Relaxed structures: P63/mmc La(0001) on Fd-3m ZnAl2O4(111)

9 cells of La(0001) on 4 of ZnAl2O4(111), with [2-1-10] along [10-1]; the film is strained by +1.3% and +1.3% in the plane and −1.3% along its normal. The learned potential PET-MAD placed the film on the substrate, for up to three pairs of terminations. DFT then relaxed up to 6 Å on each side of the interface, with the rest of the substrate held and the rest of the film rigid, and the same atoms of each slab alone.

The interface (Al64La36O128Zn32), relaxed in r2SCAN+rVV10:
260
Lattice="-11.4001 0 0 5.7 -9.8727 0 0 0 43.2" pbc="T T F"
Al -0.015 -6.595 7.282
Al -2.865 -1.659 7.282
Zn -2.951 -8.286 7.867
Zn 2.927 -8.183 7.935
Zn -5.801 -3.349 7.867
Zn 0.076 -3.246 7.935
O 1.268 -7.351 8.139
O -1.3 -7.336 8.149
O -0.033 -5.101 8.131
O -4.15 -2.399 8.149
O -1.582 -2.415 8.139
O -2.883 -0.165 8.131
O -4.379 -7.317 8.323
O -5.676 -5.069 8.326
O -7.229 -2.381 8.323
O -8.526 -0.133 8.326
O 0.026 -9.859 8.425
O -6.994 -7.328 8.354
O 2.821 -4.953 8.414
O -2.824 -4.923 8.425
O -9.844 -2.392 8.354
O -0.029 -0.017 8.414
Al -5.668 -8.208 9.249
Al -4.299 -5.773 9.235
Al -7.092 -5.74 9.248
Al -8.518 -3.272 9.249
Al -9.942 -0.804 9.248
Al -7.149 -0.836 9.235
Al -0.022 -8.314 9.396
Al -1.51 -5.734 9.394
Al 1.519 -5.705 9.411
Al -2.872 -3.377 9.396
Al -4.36 -0.798 9.394
Al -1.331 -0.769 9.411
O 0.003 -6.581 10.218
O -2.847 -1.644 10.218
O -5.686 -6.574 10.316
O -8.536 -1.638 10.316
O -4.454 -9.152 10.476
O 4.405 -9.157 10.496
O -1.256 -9.112 10.502
O 1.302 -9.121 10.471
O -2.821 -6.403 10.499
O 2.823 -6.415 10.497
O -7.304 -4.216 10.476
O -4.106 -4.176 10.502
O -1.547 -4.185 10.471
O 1.555 -4.221 10.496
O -5.671 -1.466 10.499
O -0.027 -1.479 10.497
Zn -2.895 -8.252 11.102
Zn 2.891 -8.203 11.142
Zn -5.745 -3.315 11.102
Zn 0.041 -3.267 11.142
Al -5.681 -9.861 11.679
Al -2.875 -4.95 11.7
Al -8.531 -4.925 11.679
Al -5.725 -0.014 11.7
Zn -5.705 -6.584 12.216
Zn 0.004 -6.579 12.234
Zn -8.555 -1.647 12.216
Zn -2.846 -1.642 12.234
O -5.7 -8.414 12.928
O 0 -8.414 12.928
O -7.287 -5.666 12.928
O -4.113 -5.666 12.928
O -1.587 -5.666 12.928
O 1.587 -5.666 12.928
O -8.55 -3.478 12.928
O -2.85 -3.478 12.928
O -10.137 -0.729 12.928
O -6.963 -0.729 12.928
O -4.437 -0.729 12.928
O -1.263 -0.729 12.928
O -2.85 -8.227 13.061
O 2.85 -8.227 13.061
O -5.7 -3.291 13.061
O 0 -3.291 13.061
Al -4.275 -9.05 14.026
Al -1.425 -9.05 14.026
Al 1.425 -9.05 14.026
Al 4.275 -9.05 14.026
Al -2.85 -6.582 14.026
Al 2.85 -6.582 14.026
Al -7.125 -4.114 14.026
Al -4.275 -4.114 14.026
Al -1.425 -4.114 14.026
Al 1.425 -4.114 14.026
Al -5.7 -1.645 14.026
Al 0 -1.645 14.026
O -2.85 -4.936 14.991
O 2.85 -4.936 14.991
O -5.7 0 14.991
O 0 0 14.991
O -2.85 -9.686 15.123
O 2.85 -9.686 15.123
O -4.113 -7.498 15.123
O -1.587 -7.498 15.123
O 1.587 -7.498 15.123
O 4.113 -7.498 15.123
O -5.7 -4.749 15.123
O 0 -4.749 15.123
O -6.963 -2.562 15.123
O -4.437 -2.562 15.123
O -1.263 -2.562 15.123
O 1.263 -2.562 15.123
Zn -5.7 -6.582 15.771
Zn 0 -6.582 15.771
Zn -8.55 -1.645 15.771
Zn -2.85 -1.645 15.771
Al -2.85 -8.227 16.353
Al 2.85 -8.227 16.353
Al -5.7 -3.291 16.353
Al 0 -3.291 16.353
Zn -2.85 -4.936 16.935
Zn 2.85 -4.936 16.935
Zn -5.7 0 16.935
Zn 0 0 16.935
O -4.113 -8.957 17.583
O -1.587 -8.957 17.583
O 1.587 -8.957 17.583
O 4.113 -8.957 17.583
O -2.85 -6.769 17.583
O 2.85 -6.769 17.583
O -6.963 -4.02 17.583
O -4.437 -4.02 17.583
O -1.263 -4.02 17.583
O 1.263 -4.02 17.583
O -5.7 -1.832 17.583
O 0 -1.832 17.583
O -5.7 -6.582 17.715
O 0 -6.582 17.715
O -8.55 -1.645 17.715
O -2.85 -1.645 17.715
Al -4.275 -7.405 18.68
Al -1.425 -7.405 18.68
Al 1.425 -7.405 18.68
Al 4.275 -7.405 18.68
Al -5.7 -4.936 18.68
Al 0 -4.936 18.68
Al -7.125 -2.468 18.68
Al -4.275 -2.468 18.68
Al -1.425 -2.468 18.68
Al 1.425 -2.468 18.68
Al -8.55 0 18.68
Al -2.85 0 18.68
O -2.85 -8.227 19.645
O 2.85 -8.227 19.645
O -5.7 -3.291 19.645
O 0 -3.291 19.645
O -5.7 -8.04 19.777
O 0 -8.04 19.777
O -6.963 -5.853 19.777
O -4.437 -5.853 19.777
O -1.263 -5.853 19.777
O 1.263 -5.853 19.777
O -8.55 -3.104 19.777
O -2.85 -3.104 19.777
O -9.813 -0.916 19.777
O -7.287 -0.916 19.777
O -4.113 -0.916 19.777
O -1.587 -0.916 19.777
Zn -2.851 -4.938 20.389
Zn 2.849 -4.939 20.393
Zn -5.7 0 20.366
Zn 0 0.001 20.412
Al -5.703 -6.589 20.994
Al 0.008 -6.563 20.991
Al -8.562 -1.652 20.983
Al -2.84 -1.642 20.988
Zn -2.865 -8.236 21.584
Zn 2.852 -8.226 21.584
Zn -5.698 -3.304 21.575
Zn -0.01 -3.292 21.59
O -6.964 -7.316 22.235
O -4.447 -7.313 22.241
O -1.268 -7.298 22.215
O 1.267 -7.297 22.241
O -5.72 -5.129 22.238
O -9.81 -2.385 22.229
O -7.294 -2.396 22.23
O -4.115 -2.372 22.225
O -1.596 -2.368 22.249
O -8.56 -0.209 22.222
O -2.844 -0.186 22.241
O 0.008 -5.123 22.257
O -5.693 -0.004 22.329
O 2.839 -4.952 22.387
O -2.86 -4.945 22.352
O -0.005 -0.001 22.381
Al -0.006 -8.215 23.243
Al -5.7 -8.239 23.343
Al -7.16 -5.771 23.303
Al -4.293 -5.775 23.31
Al -1.436 -5.761 23.3
Al -8.567 -3.324 23.294
Al -2.859 -3.284 23.295
Al -9.982 -0.832 23.331
Al -7.149 -0.842 23.267
Al -4.269 -0.818 23.269
Al 1.451 -5.745 23.385
Al -1.417 -0.816 23.359
O -1.319 -9.112 24.302
O -5.725 -6.576 24.337
O -0.006 -6.586 24.328
O -4.348 -9.107 24.383
O 1.263 -9.128 24.414
O 4.401 -9.121 24.438
O -2.86 -6.418 24.434
O -4.143 -4.193 24.379
O -1.599 -4.201 24.403
O -8.546 -1.685 24.35
O -2.877 -1.635 24.359
O -5.696 -1.456 24.388
O 0.009 -1.519 24.398
O 2.866 -6.498 24.479
O -7.244 -4.182 24.463
O 1.528 -4.153 24.467
Zn -0.12 -3.268 25.323
Zn -5.66 -3.248 25.285
Zn -2.795 -8.255 25.377
Zn 2.839 -8.321 25.388
Al -0.118 -9.797 25.452
Al -2.884 -4.928 25.552
La -5.548 -9.857 26.212
La -6.8 -6.041 26.312
La -8.629 -3.021 26.293
La 0.575 -6.348 26.508
La -3.419 -1.376 26.648
La -3.142 -6.938 28.22
La -4.875 -4.005 28.168
La -1.176 -3.806 28.204
La -6.851 -0.083 28.311
La 2.617 -7.999 29.341
La -5.371 -7.615 30.245
La -9.02 -1.032 30.2
La -7.138 -4.328 30.278
La -1.282 -1.063 30.296
La -1.039 -7.535 30.374
La 0.916 -4.557 30.413
La -4.927 -1.187 30.428
La -3.124 -4.538 30.614
La -7.019 -6.642 33.325
La -3.219 -6.642 33.325
La 0.581 -6.642 33.325
La -8.919 -3.351 33.325
La -5.119 -3.351 33.325
La -1.319 -3.351 33.325
La -10.819 -0.06 33.325
La -7.019 -0.06 33.325
La -3.219 -0.06 33.325
La -3.225 -8.812 36.061
La 0.575 -8.812 36.061
La 4.375 -8.812 36.061
La -5.125 -5.522 36.061
La -1.325 -5.522 36.061
La 2.475 -5.522 36.061
La -7.025 -2.231 36.061
La -3.225 -2.231 36.061
La 0.575 -2.231 36.061

The strained slab of P63/mmc La(0001) alone (La36), relaxed in r2SCAN+rVV10:
36
Lattice="-11.4001 0 0 5.7 -9.8727 0 0 0 21.6" pbc="T T F"
La -5.14 -9.86 6.452
La -1.34 -9.86 6.452
La 2.46 -9.86 6.452
La -7.04 -6.569 6.452
La -3.24 -6.569 6.452
La 0.56 -6.569 6.452
La -8.94 -3.279 6.452
La -5.14 -3.279 6.452
La -1.34 -3.279 6.452
La -5.053 -7.716 9.287
La -1.253 -7.716 9.287
La 2.547 -7.716 9.287
La -6.953 -4.425 9.287
La -3.153 -4.425 9.287
La 0.647 -4.425 9.287
La -8.853 -1.134 9.287
La -5.053 -1.134 9.287
La -1.253 -1.134 9.287
La -6.968 -6.624 12.343
La -3.168 -6.624 12.343
La 0.632 -6.624 12.343
La -8.868 -3.333 12.343
La -5.068 -3.333 12.343
La -1.268 -3.333 12.343
La -10.768 -0.043 12.343
La -6.968 -0.043 12.343
La -3.168 -0.043 12.343
La -3.174 -8.795 15.079
La 0.626 -8.795 15.079
La 4.426 -8.795 15.079
La -5.074 -5.504 15.079
La -1.274 -5.504 15.079
La 2.526 -5.504 15.079
La -6.974 -2.213 15.079
La -3.174 -2.213 15.079
La 0.626 -2.213 15.079
